Relaxed surfaces of Hf4MoIr3 (Im-3m)

Miller indices refer to the conventional cell with roughly a = 6.5 Å. A slab's termination, or an adsorbate's site, needn't be the most stable one. Unless it was free, the lattice is the bulk crystal's, which may come from another functional.

A (110) slab (12 Hf, 9 Ir and 3 Mo atoms), relaxed in r2SCAN with the first 8 atoms held:
24
Lattice="5.6578 0 0 -1.8859 5.3342 0 0 0 26.5488" pbc="T T F"
Ir 0 0 12.12
Hf 2.829 0 12.12
Hf -0.943 2.667 12.12
Mo 1.886 2.667 12.12
Hf 0.943 1.334 14.429
Ir 3.772 1.334 14.429
Ir 0 4.001 14.429
Hf 2.829 4.001 14.429
Hf 2.829 0 7.485
Hf -0.943 2.667 7.485
Mo 0 0 7.585
Ir 1.886 2.667 7.681
Hf 0.951 1.344 9.79
Ir 3.792 1.319 9.824
Ir -0.021 4.015 9.824
Hf 2.821 3.99 9.79
Mo 0 0 16.703
Ir 1.886 2.667 16.744
Hf 2.829 0 16.769
Hf -0.943 2.667 16.769
Ir 3.817 1.302 18.876
Ir -0.045 4.032 18.876
Hf 0.935 1.322 19.081
Hf 2.837 4.012 19.081

A (211) slab (16 Hf, 12 Ir and 4 Mo atoms), relaxed in r2SCAN with the first 16 atoms held:
32
Lattice="5.6578 0 0 0 9.2391 0 0 0 24.3348" pbc="T T F"
Hf 0.943 0 10.167
Mo 3.772 0 10.167
Hf 0.943 4.62 10.167
Ir 3.772 4.62 10.167
Ir 1.886 2.31 11.501
Hf 4.715 2.31 11.501
Ir 1.886 6.929 11.501
Hf 4.715 6.929 11.501
Ir 0 0 12.834
Hf 2.829 0 12.834
Mo 0 4.62 12.834
Hf 2.829 4.62 12.834
Hf 0.943 2.31 14.168
Ir 3.772 2.31 14.168
Hf 0.943 6.929 14.168
Ir 3.772 6.929 14.168
Hf 4.7 0 7.632
Hf 4.583 4.62 7.62
Ir 1.95 0 7.749
Mo 1.918 4.62 7.69
Hf 2.75 2.292 8.759
Hf 2.75 6.947 8.759
Ir 5.511 2.305 8.868
Ir 5.511 6.934 8.868
Ir 2.101 4.62 15.415
Mo 1.979 0 15.51
Hf 4.743 0 15.629
Hf 4.882 4.62 15.581
Ir 0.024 2.279 16.572
Ir 0.024 6.96 16.572
Hf 2.874 2.346 16.748
Hf 2.874 6.893 16.748

A (321) slab (24 Hf, 18 Ir and 6 Mo atoms), relaxed in r2SCAN with the first 16 atoms held:
48
Lattice="5.6578 0 0 -1.8859 14.1129 0 0 0 24.6031" pbc="T T F"
Hf 0.943 3.528 10.992
Ir 3.772 3.528 10.992
Ir 0 10.585 10.992
Hf 2.829 10.585 10.992
Ir 1.886 1.008 11.865
Hf 4.715 1.008 11.865
Hf 0.943 8.065 11.865
Mo 3.772 8.065 11.865
Ir 1.886 5.544 12.738
Hf 4.715 5.544 12.738
Hf 0.943 12.601 12.738
Ir 3.772 12.601 12.738
Mo 0 3.024 13.611
Hf 2.829 3.024 13.611
Hf -0.943 10.081 13.611
Ir 1.886 10.081 13.611
Hf 0.967 6.544 7.629
Hf 2.814 13.595 7.654
Ir 3.879 6.388 7.777
Ir 0.13 13.48 7.764
Hf 4.728 3.975 8.352
Mo 1.818 4.071 8.44
Hf 0.953 11.039 8.367
Ir 3.688 11.195 8.556
Hf -1.084 8.598 9.121
Hf 2.741 1.517 9.156
Ir -0.127 1.487 9.303
Ir 1.743 8.525 9.333
Ir 0.041 6.045 10.146
Hf 2.859 6.047 10.13
Hf -0.948 13.105 10.12
Mo 1.87 13.107 10.174
Ir 0.043 7.547 14.443
Hf 0.928 0.506 14.472
Ir 3.759 0.481 14.461
Hf 2.824 7.567 14.471
Ir 3.897 5.061 15.295
Mo 0.054 12.101 15.352
Hf 1.046 4.999 15.456
Hf 2.865 12.049 15.505
Ir 1.934 2.448 16.034
Ir 3.793 9.499 16.027
Hf 4.743 2.585 16.226
Hf 0.941 9.618 16.295
Ir 5.571 0.091 16.797
Hf -0.855 7.072 16.94
Mo 1.77 7.189 16.921
Hf 2.824 0.03 16.991

A (111) slab (24 Hf, 18 Ir and 6 Mo atoms), relaxed in r2SCAN with the first 20 atoms held:
48
Lattice="9.2391 0 0 4.6195 8.0013 0 0 0 26.3155" pbc="T T F"
Mo 4.62 2.667 11.272
Ir 9.239 2.667 11.272
Ir 6.929 6.668 11.272
Ir 11.549 6.668 11.272
Hf 0 0 12.215
Hf 4.62 0 12.215
Hf 2.31 4.001 12.215
Hf 6.929 4.001 12.215
Ir 2.31 1.334 13.158
Ir 6.929 1.334 13.158
Ir 4.62 5.334 13.158
Mo 9.239 5.334 13.158
Hf 4.62 2.667 14.101
Hf 9.239 2.667 14.101
Hf 6.929 6.668 14.101
Hf 11.549 6.668 14.101
Mo 0 0 15.044
Ir 4.62 0 15.044
Ir 2.31 4.001 15.044
Ir 6.929 4.001 15.044
Ir 7.097 1.237 7.902
Hf 9.217 2.712 8.505
Hf 11.499 6.664 8.505
Hf 4.673 2.636 8.598
Hf 6.944 6.659 8.567
Mo 4.675 7.97 9.426
Ir 2.31 4.001 9.497
Ir 6.927 4.056 9.495
Ir 9.19 7.975 9.495
Hf 2.286 1.342 10.247
Hf 4.6 5.351 10.247
Hf 9.242 5.332 10.295
Hf 6.933 1.332 10.37
Hf 2.3 1.331 15.983
Hf 4.617 5.344 15.983
Hf 9.24 5.334 15.972
Hf 6.94 1.328 16.064
Ir 9.185 2.632 16.877
Mo 4.646 2.652 16.895
Ir 6.93 6.667 16.87
Ir 11.552 6.732 16.877
Hf 4.677 7.968 17.794
Hf 4.658 0.039 17.858
Hf 6.915 3.948 17.858
Hf 11.542 4.005 17.899
Ir 2.412 1.404 18.469
Ir 4.61 5.211 18.469
Mo 9.003 5.47 18.509
